Relaxed surfaces of EuF2 (Pnma)

Miller indices refer to the conventional cell with roughly a = 6.3 Å, b = 3.8 Å, c = 7.4 Å. A slab's termination, or an adsorbate's site, needn't be the most stable one. Unless it was free, the lattice is the bulk crystal's, which may come from another functional.

A (112) slab (20 Eu and 40 F atoms, net moment 140 μB), relaxed in r2SCAN:
60
Lattice="7.3302 0 0 -3.4185 9.856 0 0 0 26.5225" pbc="T T F"
F 2.519 4.397 7.773
Eu 3.889 0.088 7.898
Eu 1.049 2.536 7.953
F -0.045 7.644 8.177
F 5.944 1.831 8.284
F 2.468 8.766 8.446
F 4.322 6.337 8.508
F 1.447 0.053 8.74
Eu 4.708 3.983 8.922
F -0.142 4.475 8.917
Eu 1.945 6.436 8.942
F 3.224 2.088 9.046
Eu -1.682 7.68 9.923
Eu 6.561 0.364 10.255
F 0.745 2.273 10.333
F 0.674 9.602 10.515
F 2.556 4.543 10.703
F 5.325 5.381 10.819
F 0.405 6.681 10.837
F 3.169 7.543 10.975
F 5.306 2.483 11.149
Eu 2.831 1.693 11.404
Eu 0.095 4.305 11.464
F -2.099 9.59 11.474
F 6.12 0.137 12.644
Eu 3.778 5.603 12.631
Eu 1.079 8.149 12.653
F -1.399 7.353 13.079
F 0.657 2.288 13.171
F 3.39 3.257 13.163
F 3.355 0.37 13.444
F -1.434 4.466 13.36
F 1.298 5.435 13.352
Eu 5.508 2.12 13.892
F 3.166 7.586 13.878
Eu -2.542 9.43 13.87
F 0.637 7.989 15.048
Eu 1.861 3.417 15.059
Eu -0.875 6.03 15.119
F 3.98 5.24 15.373
F 6.117 0.18 15.547
F 1.551 1.042 15.686
F 3.961 2.342 15.703
F -0.6 3.18 15.82
F -2.136 7.977 16.008
F 1.211 5.45 16.19
Eu 2.725 7.359 16.268
Eu 3.638 0.043 16.599
F -1.268 5.635 17.477
Eu 0.011 1.287 17.58
F 2.097 3.248 17.606
Eu 4.578 3.74 17.6
F 0.509 7.67 17.783
F 4.964 1.386 18.015
F 3.399 8.813 18.076
F 3.342 5.892 18.238
F 2 0.078 18.346
Eu 0.907 5.187 18.569
Eu -1.933 7.635 18.625
F -0.563 3.326 18.75

A (210) slab (20 Eu and 40 F atoms, net moment 140 μB), relaxed in r2SCAN:
60
Lattice="7.4225 0 0 0 9.8358 0 0 0 26.3445" pbc="T T F"
Eu 0.938 3.734 7.846
Eu 2.774 8.652 7.846
F 1.324 1.234 8.085
F 2.387 6.152 8.085
F 3.22 3.39 8.253
F 0.492 8.308 8.253
F 4.266 0.572 8.394
F 6.867 5.49 8.394
F 6.388 2.802 8.949
F 4.746 7.72 8.949
Eu 6.585 0.312 8.962
Eu 4.548 5.23 8.962
Eu 2.917 1.741 10.041
Eu 0.794 6.659 10.041
F 1.269 4.078 10.302
F 2.442 8.996 10.302
F 0.565 1.287 10.735
F 3.146 6.205 10.735
F 4.256 3.634 10.83
F 6.877 8.552 10.83
F 4.969 0.847 11.222
F 6.165 5.765 11.222
Eu 6.578 3.179 11.377
Eu 4.556 8.097 11.377
Eu 2.85 4.634 12.56
Eu 0.862 9.552 12.56
F 2.49 2.088 12.699
F 1.221 7.006 12.699
F 0.522 4.224 13.087
F 3.189 9.142 13.087
F 6.9 1.606 13.257
F 4.233 6.524 13.257
F 4.932 3.742 13.646
F 6.201 8.66 13.646
Eu 4.573 1.197 13.785
Eu 6.561 6.115 13.785
Eu 0.845 2.651 14.968
Eu 2.867 7.569 14.968
F 1.257 0.066 15.122
F 2.454 4.984 15.122
F 3.166 2.197 15.514
F 0.545 7.115 15.514
F 6.858 4.543 15.609
F 4.276 9.461 15.609
F 6.153 1.752 16.042
F 4.981 6.67 16.042
Eu 4.506 4.089 16.304
Eu 6.628 9.007 16.304
Eu 2.874 0.6 17.383
F 1.035 3.028 17.396
Eu 0.837 5.518 17.383
F 2.677 7.946 17.396
F 0.555 0.341 17.95
F 3.156 5.259 17.95
F 4.203 2.44 18.092
F 6.931 7.358 18.092
F 6.099 4.597 18.259
F 5.035 9.515 18.259
Eu 6.485 2.096 18.499
Eu 4.649 7.014 18.499

A (001) slab (8 Eu and 16 F atoms, net moment 56 μB), relaxed in r2SCAN:
24
Lattice="3.7864 0 0 0 6.2766 0 0 0 29.0781" pbc="T T F"
F 2.84 6.147 7.92
Eu 0.947 4.722 8.217
F 0.947 2.311 8.443
F 2.84 3.98 9.571
Eu 2.84 1.546 9.718
F 0.947 6.065 10.277
F 0.947 3.056 11.515
Eu 2.84 4.749 11.856
F 2.84 0.95 12.115
F 0.947 5.444 13.232
Eu 0.947 1.61 13.519
F 2.84 3.36 13.951
F 2.84 0.222 15.127
Eu 0.947 4.748 15.559
F 0.947 2.306 15.846
F 2.84 4.088 16.963
Eu 2.84 1.61 17.222
F 0.947 6.194 17.563
F 0.947 2.927 18.802
Eu 2.84 4.684 19.36
F 2.84 0.842 19.507
F 0.947 5.449 20.635
Eu 0.947 1.584 20.861
F 2.84 3.009 21.158

A (110) slab (16 Eu and 32 F atoms, net moment 112 μB), relaxed in r2SCAN:
48
Lattice="7.3302 0 0 0 7.4225 0 0 0 28.2435" pbc="T T F"
F 5.048 1.201 8.015
F 6.987 4.45 8.408
Eu 2.728 0.887 8.604
Eu 6.346 6.718 8.552
F 3.343 3.193 8.698
F 3.983 6.269 9.308
F 0.741 2.169 9.603
Eu 5.574 2.978 9.704
F 1.141 6.806 9.758
Eu 1.737 4.434 9.901
F 5.973 0.615 10.536
F 6.547 4.99 10.971
F 3.173 1.154 11.072
F 3.912 4.155 11.21
Eu 0.766 0.873 11.75
Eu 4.453 6.492 11.75
F 1.434 3.23 12.024
F 1.986 6.193 12.526
F 6.051 2.451 12.707
F 6.552 6.917 12.991
Eu 3.577 2.832 13.204
Eu 7.252 4.611 13.314
F 4.06 0.493 13.697
F 4.749 4.945 13.964
F 1.356 1.234 14.279
F 2.046 4.204 14.546
Eu 6.184 0.899 14.929
Eu 2.529 6.543 15.04
F 6.884 3.206 15.253
F 0.055 6.162 15.537
F 4.12 2.482 15.718
F 4.671 6.942 16.22
Eu 1.653 2.781 16.493
Eu 5.34 4.584 16.493
F 2.194 0.444 17.034
F 2.933 4.865 17.171
F 6.889 1.279 17.272
F 0.133 4.327 17.708
Eu 4.369 0.723 18.343
F 4.965 3.095 18.485
Eu 0.532 6.69 18.54
F 5.365 5.88 18.641
F 2.123 2.558 18.935
F 2.762 6.904 19.546
Eu 3.378 4.598 19.639
Eu 7.089 3.007 19.691
F 6.449 0.738 19.836
F 1.058 4.912 20.229

A (310) slab (24 Eu and 48 F atoms, net moment 168 μB), relaxed in r2SCAN:
72
Lattice="7.4225 0 0 0 12.9779 0 0 0 27.0493" pbc="T T F"
F 2.316 1.876 8.04
Eu 0.952 12.826 8.191
F 6.843 1.778 8.278
F 3.238 12.35 8.624
Eu 4.558 1.273 8.945
F 1.285 10.382 8.884
Eu 2.769 7.973 9.041
F 4.26 9.782 9.327
F 6.334 12.178 9.4
F 0.485 7.696 9.527
Eu 0.946 3.116 9.72
F 2.418 5.537 9.715
Eu 6.576 9.636 9.897
F 6.865 4.937 10.114
F 4.758 7.279 10.319
F 3.348 2.816 10.388
F 1.313 0.625 10.525
Eu 2.88 11.194 10.733
Eu 4.571 4.879 10.807
F 4.239 0.224 11.101
F 6.28 2.338 11.081
F 2.429 8.751 11.421
Eu 0.783 6.376 11.548
F 0.529 10.925 11.467
Eu 6.573 12.917 11.747
F 6.885 8.4 12.04
F 4.943 10.567 12.046
F 1.29 3.859 12.233
F 3.121 6.116 12.336
Eu 2.871 1.606 12.557
Eu 4.552 8.087 12.641
F 6.17 5.722 12.838
F 4.262 3.585 12.893
F 0.559 1.263 13.194
F 2.479 12.077 13.248
Eu 6.595 3.257 13.471
Eu 0.827 9.721 13.578
F 4.943 0.901 13.801
F 6.864 11.715 13.856
F 1.253 7.256 14.211
F 3.16 9.393 14.156
Eu 2.87 4.891 14.409
Eu 4.551 11.372 14.492
F 4.302 6.862 14.713
F 6.133 9.119 14.817
F 2.479 2.411 15.003
F 0.538 4.578 15.009
Eu 0.85 0.061 15.303
Eu 6.639 6.602 15.501
F 6.893 2.053 15.582
F 4.993 4.227 15.628
F 3.183 12.754 15.949
F 1.143 10.64 15.968
Eu 2.852 8.099 16.243
Eu 4.542 1.784 16.317
F 6.109 12.353 16.524
F 2.664 5.699 16.731
F 4.075 10.162 16.661
F 0.557 8.041 16.935
Eu 0.847 3.342 17.153
F 5.005 7.441 17.335
Eu 6.477 9.862 17.329
F 6.938 5.282 17.522
F 1.089 0.8 17.649
F 3.163 3.196 17.722
Eu 4.654 5.005 18.008
Eu 2.864 11.705 18.104
F 6.137 2.596 18.165
F 4.185 0.628 18.426
F 0.58 11.2 18.771
Eu 6.471 0.152 18.858
F 5.107 11.102 19.009

A (101) slab (12 Eu and 24 F atoms, net moment 84 μB), relaxed in r2SCAN:
36
Lattice="3.7864 0 0 0 9.7206 0 0 0 28.5494" pbc="T T F"
F 0.947 1.559 7.872
Eu 2.84 9.403 7.868
F 0.947 4.514 8.396
F 2.84 7.079 8.443
Eu 2.84 3.156 8.807
F 0.947 8.845 9.22
F 2.84 1.017 9.944
Eu 0.947 6.484 9.895
F 2.84 4.972 10.447
F 0.947 2.845 11.029
Eu 0.947 0.342 11.311
F 2.84 8.015 11.251
Eu 2.84 3.713 12.512
F 0.947 5.819 12.481
F 2.84 1.203 12.881
F 0.947 8.735 13.311
Eu 2.84 7.231 13.581
F 0.947 3.086 13.951
F 2.84 5.02 14.599
Eu 0.947 0.875 14.969
F 2.84 9.091 15.238
F 0.947 6.902 15.669
Eu 0.947 4.393 16.038
F 2.84 2.287 16.069
Eu 2.84 7.763 17.238
F 0.947 0.091 17.299
F 2.84 5.261 17.52
F 0.947 3.134 18.103
F 0.947 7.089 18.606
Eu 2.84 1.621 18.654
F 2.84 8.981 19.329
Eu 0.947 4.949 19.743
F 0.947 1.027 20.106
F 2.84 3.591 20.153
F 2.84 6.547 20.677
Eu 0.947 8.423 20.682

A (121) slab (24 Eu and 48 F atoms, net moment 168 μB), relaxed in r2SCAN:
72
Lattice="9.7206 0 0 -1.615 10.3062 0 0 0 26.2789" pbc="T T F"
F 5.079 3.701 7.7
Eu 7.347 3.065 8.201
F 2.584 6.563 8.385
Eu 3.684 1.971 8.675
F 1.371 2.469 8.683
F -0.072 6.914 8.873
Eu 4.662 5.727 9.038
F 3.139 10.183 9.012
F 7.981 0.954 9.129
F 7.029 5.34 9.364
Eu 0.953 4.85 9.498
F -0.453 9.545 9.539
Eu 1.66 8.382 9.692
F 3.22 4.007 9.851
F 8.815 3.34 10.052
F 5.763 2.569 10.209
F 5.315 7.803 10.208
Eu 7.868 7.616 10.291
Eu 0.332 1.256 10.537
Eu 6.467 0.198 10.844
F 2.887 1.239 10.906
F 2.264 6.416 11.095
F -0.578 5.742 11.23
F 5.057 5.161 11.367
F 7.072 9.643 11.414
F 3.074 8.992 11.597
Eu 7.28 4.259 11.733
F 1.229 3.55 11.977
Eu 3.726 3.256 12.143
F 0.096 8.298 12.086
F 7.961 1.987 12.459
F 5.099 1.281 12.599
F 6.938 6.892 12.601
Eu 4.395 7.151 12.574
F 0.92 0.653 12.827
Eu 0.874 6.067 13.12
Eu 1.563 10.087 13.159
F 3.133 5.196 13.452
F 8.674 4.568 13.68
Eu 7.763 9.003 13.705
F 5.221 9.263 13.678
F 5.813 3.861 13.82
Eu 0.327 2.592 14.135
F 2.341 7.856 14.193
F 2.824 2.298 14.301
Eu 6.493 1.589 14.546
F -0.636 7.163 14.682
F 8.716 0.688 14.912
F 5.087 6.512 14.865
F 4.631 0.107 15.049
F 0.173 9.739 15.184
F 1.166 4.61 15.373
Eu 7.307 5.651 15.434
Eu 3.721 4.593 15.742
Eu 4.29 8.539 15.988
F 8.01 3.28 16.07
F 6.844 8.352 16.071
F 4.958 2.509 16.227
F 0.833 1.842 16.428
Eu 0.777 7.773 16.587
F 2.89 6.609 16.74
Eu 3.1 0.999 16.781
F 6.744 0.509 16.915
F 5.792 4.895 17.15
Eu 9.112 0.122 17.241
F -0.701 5.972 17.266
F 2.51 9.24 17.406
F 2.681 3.38 17.596
Eu 0.368 3.878 17.604
F -0.147 9.592 17.894
Eu 6.426 2.784 18.078
F 8.694 2.148 18.579

A (201) slab (16 Eu and 32 F atoms, net moment 112 μB), relaxed in r2SCAN:
48
Lattice="3.7864 0 0 0 16.1174 0 0 0 26.3337" pbc="T T F"
F 0.947 2.047 7.661
F 2.84 14.504 7.85
Eu 2.84 0.716 7.911
F 2.84 4.606 8.517
Eu 2.84 7.031 8.636
F 2.84 11.837 8.733
Eu 0.947 13.371 9.051
F 0.947 8.852 9.205
F 0.947 15.939 9.598
Eu 0.947 3.661 9.762
F 0.947 6.095 9.769
F 2.84 2.04 9.868
Eu 2.84 10.125 10.463
F 0.947 11.613 10.739
F 2.84 13.867 10.92
F 2.84 7.704 10.986
Eu 2.84 0.177 11.417
F 2.84 4.66 11.456
F 0.947 2.203 12.022
Eu 0.947 6.659 12.131
F 0.947 9.14 12.54
F 0.947 15.297 12.558
F 2.84 11.34 12.675
Eu 0.947 12.862 12.842
Eu 2.84 3.255 13.492
F 0.947 4.777 13.659
F 2.84 0.821 13.776
F 2.84 6.978 13.793
Eu 2.84 9.459 14.203
F 2.84 13.914 14.312
F 0.947 11.457 14.877
Eu 0.947 15.941 14.917
F 0.947 8.413 15.348
F 0.947 2.251 15.414
F 2.84 4.505 15.595
Eu 0.947 5.993 15.871
F 0.947 14.078 16.465
F 2.84 10.022 16.565
Eu 2.84 12.457 16.572
F 2.84 0.179 16.736
F 2.84 7.266 17.128
Eu 2.84 2.746 17.282
F 0.947 4.28 17.601
Eu 0.947 9.087 17.698
F 0.947 11.512 17.817
Eu 0.947 15.402 18.423
F 0.947 1.613 18.484
F 2.84 14.07 18.673

A (212) slab (24 Eu and 48 F atoms, net moment 168 μB), relaxed in r2SCAN:
72
Lattice="9.7206 0 0 4.0528 8.962 0 0 0 27.6669" pbc="T T F"
Eu 10.784 2.438 7.879
F 2.296 4.562 8.109
F 9.184 4.109 8.427
F 3.051 1.454 8.614
Eu 7.596 8.121 8.731
F 5.219 8.166 8.674
Eu 4.345 5.862 8.916
F 8.932 1.406 8.986
F 5.126 3.632 9.003
F 6.827 5.849 9.36
Eu 7.337 3.098 9.71
F 5.798 1.077 9.91
Eu 10.648 5.326 9.933
F 12.128 7.356 9.979
F 9.126 7.157 10.326
F 1.254 2.649 10.493
Eu 3.839 2.41 10.679
F 3.15 4.72 10.723
Eu 0.259 0.124 10.765
F 4.954 6.738 11.125
F 6.901 8.896 11.088
F 8.744 4.427 11.204
Eu 10.591 8.585 11.671
F 8.015 1.742 11.833
F 5.867 4.044 11.817
Eu 7.22 6.236 11.819
F 5.042 1.354 12.51
F 10.925 5.717 12.527
F 12.748 7.979 12.646
Eu 10.103 3.289 12.87
Eu 3.71 5.618 12.869
F 0.949 0.941 13.006
F 2.87 3.11 13.12
F 8.769 7.646 13.077
Eu 3.184 0.457 13.835
Eu 6.537 2.742 13.832
F 5.835 7.203 13.778
F 7.939 4.958 13.889
F 6.851 0.089 14.546
F 5.005 4.515 14.59
F 8.772 2.258 14.661
Eu 10.063 6.543 14.797
Eu 13.391 8.872 14.797
F 10.746 4.183 15.021
F 12.569 6.445 15.139
F 4.679 1.845 15.157
F 1.705 1.458 15.834
Eu 6.553 5.925 15.848
F 7.906 8.117 15.85
Eu 3.183 3.577 15.996
F 8.819 5.424 16.542
F 5.029 7.734 16.463
F 6.872 3.266 16.579
Eu 9.461 3.075 16.902
F 10.623 7.442 16.944
Eu 5.882 0.789 16.988
F 8.466 0.55 17.173
F 4.647 5.004 17.341
F 11.366 4.806 17.688
Eu 3.125 6.836 17.734
F 3.923 2.122 17.757
Eu 2.384 0.102 17.957
F 6.946 6.312 18.306
F 10.509 1.793 18.681
F 8.647 8.53 18.664
Eu 9.428 6.3 18.751
Eu 6.177 4.041 18.936
F 8.554 3.995 18.993
F 6.67 1.745 19.052
F 4.589 8.052 19.24
F 11.477 7.599 19.558
Eu 8.657 0.762 19.788

A (100) slab (8 Eu and 16 F atoms, net moment 56 μB), relaxed in r2SCAN:
24
Lattice="3.7864 0 0 0 7.4225 0 0 0 27.6548" pbc="T T F"
F 2.84 6.076 8.101
F 2.84 3.109 8.331
Eu 0.947 4.647 8.975
Eu 2.84 0.861 9.199
F 0.947 7.013 9.846
F 0.947 2.477 10.457
F 2.84 4.988 10.882
F 2.84 0.544 11.605
Eu 2.84 2.887 12.239
Eu 0.947 6.548 12.27
F 0.947 4.224 12.953
F 0.947 1.242 13.657
F 2.84 6.181 13.998
F 2.84 3.199 14.701
Eu 2.84 0.874 15.385
Eu 0.947 4.535 15.416
F 0.947 6.878 16.05
F 0.947 2.435 16.773
F 2.84 4.945 17.197
F 2.84 0.409 17.809
Eu 0.947 6.562 18.456
Eu 2.84 2.775 18.68
F 0.947 4.314 19.323
F 0.947 1.347 19.554

A (301) slab (24 Eu and 48 F atoms, net moment 168 μB), relaxed in r2SCAN:
72
Lattice="3.7864 0 0 0 23.1353 0 0 0 28.1245" pbc="T T F"
F 2.84 22.088 7.722
Eu 2.84 1.311 7.907
F 0.947 2.685 7.978
F 2.84 19.268 8.225
Eu 0.947 20.863 8.696
F 2.84 5.13 9.047
Eu 2.84 7.506 9.457
F 0.947 0.181 9.569
F 2.84 15.145 9.56
Eu 2.84 17.491 9.865
F 2.84 2.403 10.057
F 2.84 12.346 10.068
Eu 0.947 4.021 10.158
F 0.947 9.27 10.19
F 0.947 18.888 10.169
F 0.947 6.453 10.464
Eu 0.947 13.832 10.58
F 2.84 21.091 10.659
Eu 2.84 0.39 11.372
F 0.947 16.295 11.469
Eu 2.84 10.409 11.571
F 2.84 7.933 11.853
F 2.84 4.847 11.979
F 0.947 11.845 12.031
F 2.84 18.449 12.106
F 0.947 2.352 12.237
Eu 0.947 20.001 12.354
F 0.947 22.425 12.41
F 2.84 14.024 12.494
Eu 0.947 6.737 12.878
Eu 2.84 16.334 13.286
F 0.947 9.139 13.584
F 2.84 0.765 13.806
Eu 2.84 3.211 13.826
F 2.84 11.299 13.928
F 2.84 20.813 13.896
F 0.947 4.693 14.196
F 0.947 18.314 14.228
Eu 0.947 12.78 14.298
F 0.947 15.226 14.318
F 2.84 6.852 14.54
Eu 0.947 22.792 14.839
Eu 2.84 9.254 15.247
F 0.947 1.967 15.63
F 2.84 16.702 15.714
Eu 2.84 19.126 15.77
F 2.84 13.639 15.887
F 0.947 20.678 16.018
F 2.84 4.146 16.094
F 0.947 11.145 16.145
F 0.947 8.058 16.271
Eu 0.947 5.582 16.553
F 2.84 22.831 16.656
Eu 0.947 15.601 16.752
Eu 2.84 2.159 17.545
F 0.947 18.035 17.465
F 2.84 9.538 17.66
F 2.84 6.722 17.934
Eu 2.84 11.971 17.967
F 2.84 20.238 17.956
F 0.947 3.645 18.057
F 0.947 13.588 18.067
Eu 0.947 21.635 18.259
F 0.947 0.846 18.564
F 2.84 15.81 18.556
Eu 0.947 8.485 18.667
F 0.947 10.861 19.077
Eu 2.84 18.263 19.429
F 0.947 19.858 19.9
F 2.84 13.306 20.147
Eu 0.947 14.68 20.217
F 0.947 17.038 20.402

A (011) slab (16 Eu and 32 F atoms, net moment 112 μB), relaxed in r2SCAN:
48
Lattice="6.2766 0 0 0 8.3325 0 0 0 28.394" pbc="T T F"
F 2.642 0.195 7.994
F 0.496 4.361 7.994
F 5.319 1.931 8.487
F 4.096 6.097 8.487
Eu 1.44 2.135 8.787
Eu 1.699 6.301 8.787
Eu 4.866 4.071 9.525
Eu 4.549 8.237 9.525
F 2.452 4.154 9.737
F 0.686 8.321 9.737
F 3.147 1.553 10.631
F 6.267 5.72 10.631
F 0.239 2.663 11.066
F 2.899 6.83 11.066
F 5.304 0.082 11.876
F 4.111 4.248 11.876
Eu 1.485 0.349 12.078
Eu 1.653 4.515 12.078
Eu 4.691 2.158 12.945
Eu 4.723 6.324 12.945
F 2.249 2.413 13.14
F 0.889 6.58 13.14
F 6.136 3.977 13.949
F 3.278 8.143 13.949
F 0.14 0.915 14.445
F 2.998 5.081 14.445
F 4.027 2.478 15.254
F 5.387 6.644 15.254
Eu 1.585 2.734 15.449
Eu 1.553 6.9 15.449
Eu 4.623 0.376 16.316
Eu 4.792 4.542 16.316
F 2.165 0.643 16.518
F 0.973 4.809 16.518
F 6.037 2.228 17.328
F 3.378 6.394 17.328
F 3.129 3.338 17.763
F 0.009 7.504 17.763
F 3.824 0.737 18.657
F 5.591 4.903 18.657
Eu 1.411 0.82 18.869
Eu 1.727 4.987 18.869
Eu 4.837 2.757 19.607
Eu 4.578 6.923 19.607
F 0.958 2.96 19.907
F 2.18 7.127 19.907
F 5.781 0.53 20.4
F 3.634 4.697 20.4
